Relaxed structures: Im-3m Mo(100) on Fm-3m TiN(100)

1 cell of Mo(100) on 1 of TiN(100), with [010] along [011]; the film is strained by −5.0% and −5.0% in the plane and +2.8% along its normal. The learned potential PET-MAD placed the film on the substrate, for up to three pairs of terminations. DFT then relaxed up to 6 Å on each side of the interface, with the rest of the substrate held and the rest of the film rigid, and the same atoms of each slab alone.

The interface (Mo8N6Ti6), relaxed in r2SCAN+rVV10:
20
Lattice="2.9929 0 0 0 2.9929 0 0 0 38.4" pbc="T T F"
N 0.001 2.993 7.288
Ti 1.496 1.494 7.47
N 1.496 1.495 9.451
Ti 2.991 2.991 9.471
Ti 1.494 1.496 11.551
N 2.992 2.992 11.581
Ti 2.991 2.992 13.65
N 1.495 1.496 13.681
Ti 1.494 1.496 15.79
N 2.99 2.993 15.802
N 1.494 1.496 17.824
Ti 2.99 2.993 17.964
Mo 1.494 1.496 19.916
Mo 2.989 0 21.489
Mo 1.492 1.496 23.15
Mo 2.988 0 24.754
Mo 1.492 1.497 26.416
Mo 2.988 0 28.02
Mo 1.494 1.496 29.704
Mo 0.004 2.991 31.194

The strained slab of Im-3m Mo(100) alone (Mo8), relaxed in r2SCAN+rVV10:
8
Lattice="2.9929 0 0 0 2.9929 0 0 0 25.6" pbc="T T F"
Mo 1.493 1.494 7.194
Mo 2.984 2.992 8.671
Mo 1.487 1.496 10.331
Mo 2.983 0 11.953
Mo 1.487 1.496 13.61
Mo 2.983 0 15.215
Mo 1.489 1.496 16.899
Mo 2.992 2.99 18.388
